Relaxed structures from a DFT study of Mo at the Σ5 (210)[001] symmetric tilt grain boundary in fcc Cu

They can include metastable forms and reference structures, such as a clean host or a free molecule. Learned potentials proposed many of the starting structures, and made any amorphous part.

A periodic cell (Cu180Mo, net moment 1 μB), relaxed in r2SCAN with the first 30 atoms held:
181
Lattice="10.727 0 0 3.5757 7.9954 0 0 0 24.6857" pbc="T T T"
Cu 2.682 3.903 0
Cu 6.257 3.903 0
Cu 9.833 3.903 0
Cu 4.47 7.901 0
Cu 8.045 7.901 0
Cu 11.621 7.901 0
Cu 4.47 2.358 1.133
Cu 8.045 2.358 1.133
Cu 11.621 2.358 1.133
Cu 6.257 6.355 1.133
Cu 9.833 6.355 1.133
Cu 13.409 6.355 1.133
Cu 2.682 0.771 1.672
Cu 6.257 0.771 1.672
Cu 9.833 0.771 1.672
Cu 4.47 4.769 1.672
Cu 8.045 4.769 1.672
Cu 11.621 4.769 1.672
Cu 2.682 0.771 23.013
Cu 6.257 0.771 23.013
Cu 9.833 0.771 23.013
Cu 4.47 4.769 23.013
Cu 8.045 4.769 23.013
Cu 11.621 4.769 23.013
Cu 4.47 2.358 23.553
Cu 8.045 2.358 23.553
Cu 11.621 2.358 23.553
Cu 6.257 6.355 23.553
Cu 9.833 6.355 23.553
Cu 13.409 6.355 23.553
Cu 2.681 3.204 2.548
Cu 6.258 3.202 2.547
Cu 9.835 3.203 2.546
Cu 4.47 7.199 2.545
Cu 8.045 7.198 2.547
Cu 11.621 7.198 2.552
Cu 0.896 1.56 3.386
Cu 4.466 1.56 3.386
Cu 8.046 1.56 3.377
Cu 2.682 5.556 3.392
Cu 6.258 5.551 3.387
Cu 9.834 5.552 3.391
Cu 4.467 3.969 4.135
Cu 8.048 3.964 4.139
Cu 11.621 3.974 4.141
Cu 6.255 7.967 4.127
Cu 9.827 7.968 4.127
Cu 13.416 7.968 4.127
Cu 2.678 2.373 4.941
Cu 6.253 2.367 4.934
Cu 9.84 2.373 4.938
Cu 4.477 6.364 4.937
Cu 8.039 6.36 4.935
Cu 11.619 6.367 4.946
Cu 0.902 0.765 5.746
Cu 4.454 0.758 5.739
Cu 8.051 0.768 5.707
Cu 6.258 4.743 5.746
Cu 2.684 4.762 5.758
Cu 9.829 4.754 5.762
Cu 8.045 3.14 6.534
Cu 4.465 3.154 6.524
Cu 11.624 3.168 6.537
Cu 6.257 7.152 6.518
Cu 9.812 7.152 6.502
Cu 13.429 7.155 6.505
Cu 6.239 1.544 7.307
Cu 2.679 1.561 7.335
Cu 9.85 1.558 7.327
Cu 4.498 5.537 7.328
Cu 8.02 5.532 7.322
Cu 11.617 5.556 7.347
Cu 11.618 7.974 8.011
Cu 6.26 3.918 8.146
Cu 2.693 3.953 8.143
Cu 4.495 7.948 8.131
Cu 8.022 7.943 8.123
Cu 9.816 3.937 8.151
Cu 8.027 2.319 8.913
Cu 4.477 2.352 8.898
Cu 11.624 2.37 8.911
Cu 6.265 6.346 8.909
Cu 9.765 6.345 8.861
Cu 13.467 6.347 8.859
Cu 2.686 0.736 9.727
Cu 6.21 0.733 9.714
Cu 9.871 0.722 9.709
Cu 4.508 4.699 9.737
Cu 8.01 4.691 9.733
Cu 11.612 4.721 9.736
Cu 11.613 7.188 10.222
Cu 9.789 3.109 10.593
Cu 2.708 3.156 10.579
Cu 4.515 7.146 10.589
Cu 8.008 7.159 10.608
Cu 6.269 3.116 10.674
Cu 8.046 1.458 11.197
Cu 0.919 1.55 11.189
Cu 4.438 1.566 11.202
Cu 6.266 5.537 11.207
Cu 9.752 5.535 11.162
Cu 2.751 5.56 11.163
Cu 9.946 0.034 12.341
Cu 6.146 0.065 12.344
Cu 8.06 3.934 12.343
Mo 11.611 3.939 12.345
Cu 4.456 3.983 12.342
Cu 11.608 6.5 12.342
Cu 6.252 7.975 12.342
Cu 0.913 1.548 13.493
Cu 8.046 1.463 13.487
Cu 4.438 1.568 13.484
Cu 6.264 5.539 13.478
Cu 9.751 5.537 13.523
Cu 2.746 5.559 13.526
Cu 6.268 3.119 14.011
Cu 9.786 3.114 14.093
Cu 2.705 3.153 14.108
Cu 4.512 7.145 14.095
Cu 8.006 7.161 14.077
Cu 11.613 7.191 14.462
Cu 4.506 4.7 14.948
Cu 2.683 0.736 14.956
Cu 6.211 0.735 14.969
Cu 9.869 0.724 14.977
Cu 8.008 4.693 14.953
Cu 11.61 4.723 14.953
Cu 8.025 2.321 15.773
Cu 4.476 2.354 15.787
Cu 11.623 2.37 15.774
Cu 6.262 6.348 15.775
Cu 9.764 6.348 15.823
Cu 13.464 6.35 15.827
Cu 6.258 3.919 16.538
Cu 9.813 3.939 16.535
Cu 2.691 3.954 16.541
Cu 4.493 7.947 16.554
Cu 8.021 7.944 16.56
Cu 11.615 7.974 16.675
Cu 2.679 1.561 17.349
Cu 11.615 5.558 17.339
Cu 6.239 1.545 17.378
Cu 9.849 1.559 17.359
Cu 4.496 5.538 17.358
Cu 8.018 5.533 17.363
Cu 11.623 3.17 18.147
Cu 8.043 3.141 18.153
Cu 4.464 3.156 18.162
Cu 6.257 7.153 18.168
Cu 9.811 7.153 18.184
Cu 13.428 7.157 18.18
Cu 0.9 0.766 18.938
Cu 4.453 0.758 18.946
Cu 6.258 4.742 18.938
Cu 2.682 4.763 18.927
Cu 9.829 4.754 18.923
Cu 8.051 0.768 18.979
Cu 2.678 2.373 19.743
Cu 9.839 2.373 19.747
Cu 4.477 6.364 19.748
Cu 11.618 6.368 19.74
Cu 6.252 2.367 19.751
Cu 8.038 6.36 19.751
Cu 4.465 3.97 20.55
Cu 8.048 3.964 20.547
Cu 11.622 3.974 20.543
Cu 6.254 7.967 20.558
Cu 9.827 7.968 20.559
Cu 13.417 7.969 20.558
Cu 0.897 1.561 21.299
Cu 4.465 1.56 21.3
Cu 8.046 1.56 21.309
Cu 6.257 5.55 21.299
Cu 2.681 5.556 21.293
Cu 9.834 5.552 21.294
Cu 2.679 3.205 22.138
Cu 6.257 3.201 22.138
Cu 9.835 3.203 22.139
Cu 4.47 7.198 22.14
Cu 8.044 7.198 22.139
Cu 11.621 7.198 22.134

A periodic cell (Cu179Mo), relaxed in r2SCAN with the first 30 atoms held:
180
Lattice="10.727 0 0 3.5757 7.9954 0 0 0 24.6857" pbc="T T T"
Cu 2.682 3.903 0
Cu 6.257 3.903 0
Cu 9.833 3.903 0
Cu 4.47 7.901 0
Cu 8.045 7.901 0
Cu 11.621 7.901 0
Cu 4.47 2.358 1.133
Cu 8.045 2.358 1.133
Cu 11.621 2.358 1.133
Cu 6.257 6.355 1.133
Cu 9.833 6.355 1.133
Cu 13.409 6.355 1.133
Cu 2.682 0.771 1.672
Cu 6.257 0.771 1.672
Cu 9.833 0.771 1.672
Cu 4.47 4.769 1.672
Cu 8.045 4.769 1.672
Cu 11.621 4.769 1.672
Cu 2.682 0.771 23.013
Cu 6.257 0.771 23.013
Cu 9.833 0.771 23.013
Cu 4.47 4.769 23.013
Cu 8.045 4.769 23.013
Cu 11.621 4.769 23.013
Cu 4.47 2.358 23.553
Cu 8.045 2.358 23.553
Cu 11.621 2.358 23.553
Cu 6.257 6.355 23.553
Cu 9.833 6.355 23.553
Cu 13.409 6.355 23.553
Cu 2.683 3.214 2.56
Cu 6.257 3.214 2.561
Cu 9.833 3.212 2.559
Cu 4.469 7.213 2.56
Cu 8.046 7.214 2.558
Cu 11.62 7.212 2.559
Cu 0.893 1.582 3.403
Cu 4.471 1.583 3.405
Cu 8.044 1.583 3.405
Cu 2.683 5.58 3.403
Cu 6.255 5.581 3.401
Cu 9.832 5.582 3.404
Cu 11.618 4.005 4.147
Cu 2.682 0.007 4.154
Cu 6.259 0.006 4.155
Cu 9.83 0.008 4.154
Cu 4.47 4.006 4.155
Cu 8.045 4.005 4.153
Cu 2.682 2.414 4.965
Cu 6.258 2.412 4.968
Cu 9.83 2.412 4.968
Cu 4.467 6.414 4.965
Cu 8.042 6.412 4.964
Cu 11.625 6.41 4.967
Cu 0.894 0.817 5.779
Cu 4.47 0.816 5.782
Cu 8.043 0.811 5.787
Cu 2.68 4.81 5.778
Cu 6.256 4.815 5.775
Cu 9.832 4.815 5.779
Cu 11.618 3.225 6.545
Cu 4.472 3.222 6.557
Cu 8.043 3.222 6.554
Cu 6.254 7.225 6.558
Cu 9.832 7.217 6.553
Cu 13.41 7.221 6.562
Cu 2.683 1.628 7.369
Cu 6.26 1.62 7.378
Cu 9.826 1.624 7.373
Cu 4.472 5.628 7.365
Cu 8.04 5.625 7.366
Cu 11.62 5.623 7.375
Cu 0.887 0.046 8.183
Cu 4.475 0.034 8.18
Cu 8.041 0.025 8.191
Cu 2.686 4.04 8.172
Cu 6.258 4.031 8.172
Cu 9.825 4.036 8.171
Cu 4.48 2.448 8.937
Cu 8.033 2.449 8.94
Cu 11.618 2.464 8.925
Cu 6.254 6.474 8.936
Cu 9.829 6.451 8.939
Cu 13.411 6.454 8.941
Cu 6.254 0.814 9.801
Cu 9.84 0.836 9.803
Cu 2.673 0.851 9.795
Cu 4.502 4.839 9.755
Cu 8.009 4.845 9.763
Cu 11.621 4.825 9.789
Cu 2.74 3.317 10.63
Cu 9.774 3.312 10.622
Cu 6.255 3.25 10.658
Cu 11.626 7.248 10.672
Cu 4.485 7.279 10.657
Cu 8.017 7.264 10.654
Cu 4.455 1.674 11.23
Cu 8.057 1.669 11.228
Cu 2.725 5.692 11.224
Cu 6.245 5.664 11.234
Cu 9.794 5.701 11.218
Mo 0.892 1.794 11.386
Cu 6.244 0.068 12.345
Cu 8.037 4.053 12.336
Cu 11.613 4.236 12.306
Cu 2.687 0.032 12.383
Cu 9.832 0.02 12.376
Cu 4.479 4.056 12.35
Cu 4.463 1.538 13.497
Cu 8.05 1.529 13.493
Cu 2.672 5.521 13.497
Cu 6.287 5.495 13.502
Cu 9.807 5.534 13.487
Cu 0.884 1.36 13.682
Cu 2.607 3.085 13.918
Cu 9.892 3.09 13.916
Cu 6.262 3.103 14.015
Cu 8.05 7.112 14.032
Cu 11.595 7.099 14.005
Cu 4.484 7.022 14.052
Cu 6.256 0.687 14.919
Cu 4.456 4.642 14.906
Cu 8.066 4.651 14.918
Cu 11.605 4.682 14.918
Cu 2.732 0.666 14.969
Cu 9.773 0.657 14.966
Cu 4.466 2.328 15.763
Cu 8.046 2.327 15.76
Cu 11.614 2.347 15.81
Cu 6.267 6.305 15.765
Cu 9.828 6.314 15.764
Cu 13.398 6.307 15.764
Cu 2.678 3.906 16.502
Cu 6.258 3.906 16.509
Cu 9.828 3.905 16.512
Cu 4.467 7.911 16.497
Cu 8.064 7.903 16.527
Cu 11.597 7.899 16.523
Cu 2.685 1.52 17.334
Cu 6.257 1.523 17.331
Cu 9.824 1.518 17.336
Cu 4.469 5.515 17.315
Cu 8.044 5.509 17.328
Cu 11.617 5.506 17.326
Cu 4.468 3.134 18.137
Cu 8.043 3.129 18.142
Cu 6.257 7.129 18.133
Cu 9.832 7.122 18.144
Cu 13.406 7.126 18.131
Cu 11.62 3.134 18.157
Cu 0.892 0.732 18.913
Cu 4.47 0.737 18.917
Cu 8.043 0.734 18.918
Cu 2.684 4.734 18.91
Cu 6.255 4.733 18.909
Cu 9.83 4.73 18.915
Cu 2.682 2.349 19.727
Cu 9.832 2.347 19.731
Cu 6.255 2.351 19.729
Cu 4.468 6.347 19.718
Cu 8.042 6.347 19.724
Cu 11.621 6.343 19.724
Cu 4.47 3.956 20.535
Cu 8.043 3.957 20.537
Cu 11.621 3.958 20.541
Cu 6.257 7.953 20.535
Cu 9.832 7.953 20.535
Cu 13.408 7.951 20.534
Cu 0.895 1.545 21.289
Cu 4.469 1.546 21.289
Cu 8.044 1.546 21.289
Cu 2.685 5.544 21.285
Cu 6.256 5.545 21.285
Cu 9.832 5.544 21.287
Cu 2.683 3.193 22.126
Cu 6.257 3.195 22.128
Cu 9.833 3.193 22.126
Cu 4.47 7.191 22.124
Cu 8.046 7.19 22.126
Cu 11.62 7.19 22.125

A slab (Cu179Mo), relaxed in r2SCAN with the first 30 atoms held:
180
Lattice="10.727 0 0 3.5757 7.9954 0 0 0 36.25" pbc="T T F"
Cu 2.678 0.809 16.051
Cu 6.254 0.809 16.051
Cu 9.829 0.809 16.051
Cu 4.466 4.806 16.051
Cu 8.042 4.806 16.051
Cu 11.617 4.806 16.051
Cu 4.466 2.399 16.594
Cu 8.042 2.399 16.594
Cu 11.617 2.399 16.594
Cu 6.254 6.396 16.594
Cu 9.829 6.396 16.594
Cu 13.405 6.396 16.594
Cu 2.678 3.949 17.728
Cu 6.254 3.949 17.728
Cu 9.829 3.949 17.728
Cu 4.466 7.947 17.728
Cu 8.042 7.947 17.728
Cu 11.617 7.947 17.728
Cu 4.466 2.401 18.861
Cu 8.042 2.401 18.861
Cu 11.617 2.401 18.861
Cu 6.254 6.399 18.861
Cu 9.829 6.399 18.861
Cu 13.405 6.399 18.861
Cu 2.678 0.811 19.405
Cu 6.254 0.811 19.405
Cu 9.829 0.811 19.405
Cu 4.466 4.809 19.405
Cu 8.042 4.809 19.405
Cu 11.617 4.809 19.405
Cu 0.887 1.621 6.487
Cu 4.462 1.62 6.487
Cu 8.038 1.62 6.49
Cu 2.675 5.617 6.489
Cu 6.251 5.618 6.49
Cu 9.825 5.618 6.49
Cu 2.675 3.202 7.161
Cu 6.25 3.202 7.163
Cu 9.826 3.202 7.162
Cu 4.463 7.2 7.163
Cu 8.038 7.2 7.164
Cu 11.614 7.2 7.162
Cu 2.675 0.786 7.91
Cu 6.25 0.786 7.911
Cu 9.827 0.787 7.911
Cu 4.463 4.784 7.912
Cu 8.038 4.784 7.913
Cu 11.614 4.784 7.911
Cu 4.462 2.42 8.765
Cu 8.039 2.42 8.766
Cu 11.615 2.42 8.765
Cu 6.25 6.419 8.767
Cu 9.826 6.418 8.767
Cu 13.402 6.418 8.766
Cu 0.888 0.016 9.56
Cu 4.463 0.016 9.56
Cu 8.039 0.016 9.558
Cu 2.675 4.013 9.559
Cu 6.25 4.014 9.559
Cu 9.827 4.014 9.559
Cu 2.676 1.604 10.348
Cu 6.252 1.605 10.349
Cu 9.828 1.605 10.349
Cu 4.464 5.603 10.35
Cu 8.04 5.603 10.35
Cu 11.616 5.603 10.35
Cu 4.465 3.204 11.156
Cu 8.04 3.205 11.156
Cu 11.616 3.205 11.157
Cu 6.252 7.202 11.159
Cu 9.829 7.203 11.157
Cu 13.404 7.202 11.157
Cu 0.889 0.81 11.953
Cu 4.464 0.81 11.953
Cu 8.041 0.81 11.95
Cu 2.677 4.808 11.953
Cu 6.252 4.807 11.952
Cu 9.828 4.808 11.951
Cu 2.676 2.415 12.754
Cu 6.252 2.415 12.755
Cu 9.828 2.416 12.756
Cu 4.464 6.413 12.757
Cu 8.04 6.413 12.756
Cu 11.616 6.413 12.758
Cu 2.677 0.016 13.565
Cu 6.253 0.016 13.563
Cu 9.828 0.016 13.564
Cu 4.465 4.014 13.562
Cu 8.04 4.014 13.563
Cu 11.615 4.014 13.564
Cu 0.889 1.601 14.328
Cu 4.465 1.601 14.327
Cu 8.04 1.6 14.326
Cu 2.677 5.598 14.328
Cu 6.253 5.599 14.327
Cu 9.828 5.598 14.326
Cu 2.679 3.24 15.16
Cu 6.254 3.24 15.161
Cu 9.829 3.24 15.162
Cu 4.466 7.238 15.162
Cu 8.042 7.238 15.161
Cu 11.617 7.238 15.164
Cu 2.676 3.245 20.284
Cu 6.254 3.243 20.293
Cu 9.831 3.242 20.293
Cu 4.466 7.24 20.294
Cu 8.042 7.237 20.295
Cu 11.618 7.238 20.293
Cu 0.888 1.601 21.133
Cu 4.467 1.602 21.13
Cu 8.041 1.601 21.131
Cu 2.684 5.598 21.133
Cu 6.25 5.601 21.133
Cu 9.826 5.599 21.132
Cu 2.677 0.018 21.892
Cu 6.254 0.018 21.885
Cu 9.827 0.017 21.887
Cu 4.464 4.013 21.887
Cu 8.04 4.019 21.883
Cu 11.618 4.019 21.886
Cu 2.676 2.42 22.684
Cu 6.254 2.417 22.702
Cu 9.826 2.417 22.698
Cu 4.465 6.415 22.708
Cu 8.038 6.416 22.706
Cu 11.617 6.41 22.695
Cu 0.883 0.809 23.507
Cu 4.468 0.809 23.505
Cu 8.041 0.812 23.509
Cu 2.675 4.804 23.514
Cu 6.252 4.809 23.508
Cu 9.829 4.806 23.507
Cu 4.464 3.212 24.288
Cu 8.042 3.212 24.289
Cu 11.613 3.21 24.289
Cu 6.246 7.21 24.307
Cu 9.844 7.201 24.285
Cu 13.392 7.201 24.288
Cu 2.679 1.616 25.081
Cu 6.255 1.606 25.101
Cu 9.823 1.611 25.105
Cu 4.455 5.599 25.11
Cu 8.043 5.615 25.097
Cu 11.619 5.604 25.113
Cu 0.863 0 25.907
Cu 4.489 -0.001 25.902
Cu 8.037 0.014 25.91
Cu 2.672 3.993 25.922
Cu 6.262 4.004 25.894
Cu 9.821 4.015 25.9
Cu 4.481 2.446 26.702
Cu 8.039 2.431 26.697
Cu 11.597 2.434 26.698
Cu 6.247 6.386 26.701
Cu 9.832 6.417 26.707
Cu 13.395 6.421 26.707
Cu 6.247 0.84 27.504
Cu 9.823 0.834 27.506
Cu 4.45 4.833 27.502
Cu 8.049 4.831 27.49
Cu 11.615 4.822 27.505
Mo 2.682 0.811 27.57
Cu 6.253 3.225 28.35
Cu 11.607 7.198 28.335
Cu 2.675 3.226 28.411
Cu 9.824 3.206 28.351
Cu 4.425 7.174 28.415
Cu 8.079 7.179 28.404
Cu 8.03 1.64 29.1
Cu 2.631 5.624 29.124
Cu 6.268 5.634 29.098
Cu 9.848 5.601 29.115
Cu 0.843 1.63 29.167
Cu 4.513 1.65 29.171
Cu 6.303 0.036 29.793
Cu 9.762 0.055 29.799
Cu 8.042 4.041 29.777
Cu 11.584 4.029 29.814
Cu 4.487 4.09 29.791
Cu 2.683 0.046 29.894

A slab (Cu179Mo, net moment 1.2 μB), relaxed in r2SCAN with the first 30 atoms held:
180
Lattice="10.727 0 0 3.5757 7.9954 0 0 0 36.25" pbc="T T F"
Cu 2.678 0.809 16.051
Cu 6.254 0.809 16.051
Cu 9.829 0.809 16.051
Cu 4.466 4.806 16.051
Cu 8.042 4.806 16.051
Cu 11.617 4.806 16.051
Cu 4.466 2.399 16.594
Cu 8.042 2.399 16.594
Cu 11.617 2.399 16.594
Cu 6.254 6.396 16.594
Cu 9.829 6.396 16.594
Cu 13.405 6.396 16.594
Cu 2.678 3.949 17.728
Cu 6.254 3.949 17.728
Cu 9.829 3.949 17.728
Cu 4.466 7.947 17.728
Cu 8.042 7.947 17.728
Cu 11.617 7.947 17.728
Cu 4.466 2.401 18.861
Cu 8.042 2.401 18.861
Cu 11.617 2.401 18.861
Cu 6.254 6.399 18.861
Cu 9.829 6.399 18.861
Cu 13.405 6.399 18.861
Cu 2.678 0.811 19.405
Cu 6.254 0.811 19.405
Cu 9.829 0.811 19.405
Cu 4.466 4.809 19.405
Cu 8.042 4.809 19.405
Cu 11.617 4.809 19.405
Cu 0.887 1.622 6.49
Cu 4.463 1.622 6.49
Cu 8.039 1.622 6.489
Cu 2.675 5.619 6.49
Cu 6.251 5.62 6.49
Cu 9.826 5.62 6.49
Cu 2.675 3.204 7.163
Cu 6.251 3.204 7.163
Cu 9.826 3.204 7.163
Cu 4.463 7.201 7.163
Cu 8.039 7.201 7.163
Cu 11.614 7.201 7.163
Cu 2.675 0.788 7.912
Cu 6.251 0.788 7.912
Cu 9.827 0.788 7.912
Cu 4.463 4.786 7.912
Cu 8.039 4.786 7.912
Cu 11.614 4.786 7.912
Cu 4.463 2.422 8.767
Cu 8.039 2.422 8.766
Cu 11.615 2.422 8.766
Cu 6.251 6.42 8.767
Cu 9.827 6.42 8.766
Cu 13.402 6.42 8.767
Cu 0.888 0.018 9.56
Cu 4.464 0.018 9.56
Cu 8.039 0.018 9.559
Cu 2.676 4.016 9.56
Cu 6.252 4.015 9.559
Cu 9.827 4.016 9.56
Cu 6.253 1.607 10.35
Cu 9.828 1.607 10.35
Cu 2.677 1.607 10.35
Cu 4.465 5.605 10.35
Cu 8.04 5.605 10.35
Cu 11.616 5.605 10.351
Cu 4.465 3.207 11.158
Cu 8.041 3.207 11.156
Cu 11.616 3.206 11.156
Cu 6.253 7.204 11.158
Cu 9.829 7.204 11.157
Cu 13.404 7.205 11.158
Cu 0.889 0.812 11.952
Cu 4.465 0.812 11.952
Cu 8.04 0.812 11.952
Cu 2.677 4.81 11.952
Cu 6.253 4.81 11.951
Cu 9.829 4.81 11.953
Cu 2.677 2.418 12.757
Cu 6.253 2.418 12.757
Cu 9.828 2.417 12.756
Cu 4.465 6.415 12.757
Cu 8.04 6.415 12.756
Cu 11.616 6.415 12.758
Cu 2.677 0.018 13.564
Cu 6.252 0.018 13.564
Cu 9.828 0.018 13.564
Cu 4.465 4.016 13.564
Cu 8.04 4.015 13.563
Cu 11.616 4.015 13.563
Cu 0.889 1.602 14.326
Cu 4.465 1.602 14.326
Cu 8.04 1.602 14.327
Cu 2.677 5.599 14.327
Cu 6.253 5.6 14.326
Cu 9.828 5.599 14.327
Cu 2.678 3.241 15.163
Cu 6.254 3.242 15.163
Cu 9.829 3.241 15.162
Cu 4.466 7.239 15.163
Cu 8.042 7.238 15.162
Cu 11.617 7.239 15.164
Cu 2.677 3.241 20.292
Cu 6.255 3.241 20.294
Cu 9.829 3.24 20.293
Cu 4.464 7.237 20.292
Cu 8.042 7.239 20.295
Cu 11.618 7.237 20.293
Cu 0.888 1.599 21.133
Cu 4.466 1.602 21.131
Cu 8.041 1.601 21.133
Cu 2.677 5.599 21.132
Cu 6.256 5.599 21.133
Cu 9.826 5.599 21.13
Cu 2.674 0.017 21.882
Cu 6.258 0.016 21.887
Cu 9.825 0.016 21.889
Cu 4.465 4.016 21.884
Cu 8.041 4.015 21.89
Cu 11.615 4.016 21.884
Cu 2.674 2.418 22.698
Cu 6.254 2.416 22.703
Cu 9.828 2.419 22.704
Cu 4.463 6.415 22.7
Cu 8.044 6.416 22.705
Cu 11.613 6.411 22.703
Cu 0.885 0.81 23.51
Cu 4.465 0.808 23.495
Cu 8.041 0.811 23.512
Cu 2.674 4.809 23.508
Cu 6.252 4.808 23.506
Cu 9.829 4.805 23.509
Cu 4.464 3.214 24.289
Cu 8.039 3.212 24.299
Cu 11.615 3.211 24.295
Cu 6.253 7.206 24.286
Cu 9.829 7.204 24.299
Cu 13.399 7.209 24.297
Cu 2.688 1.605 25.087
Cu 6.242 1.607 25.097
Cu 9.822 1.612 25.106
Cu 4.465 5.61 25.1
Cu 8.044 5.605 25.105
Cu 11.608 5.608 25.108
Cu 0.895 0.014 25.901
Cu 4.468 0.007 25.896
Cu 8.025 0.001 25.915
Cu 2.675 4.007 25.898
Cu 6.248 4.011 25.904
Cu 9.83 4 25.931
Cu 4.46 2.431 26.691
Cu 8.015 2.41 26.699
Cu 11.638 2.413 26.697
Cu 6.251 6.427 26.68
Cu 9.825 6.412 26.721
Cu 13.404 6.416 26.683
Cu 2.693 0.823 27.49
Cu 6.23 0.821 27.499
Cu 9.826 0.785 27.464
Cu 8.028 4.835 27.506
Cu 4.46 4.854 27.49
Cu 11.628 4.853 27.516
Cu 2.691 3.239 28.333
Cu 6.227 3.222 28.339
Cu 8.04 7.2 28.327
Cu 4.477 7.232 28.362
Cu 11.598 7.215 28.387
Mo 9.829 3.153 28.464
Cu 1.017 1.626 29.143
Cu 4.446 1.64 29.093
Cu 7.926 1.606 29.139
Cu 6.239 5.642 29.076
Cu 2.694 5.694 29.094
Cu 9.819 5.627 29.164
Cu 2.741 0.005 29.813
Cu 6.176 0.033 29.824
Cu 9.836 0.196 29.765
Cu 4.456 4.071 29.777
Cu 7.955 4.044 29.865
Cu 11.701 4.071 29.864
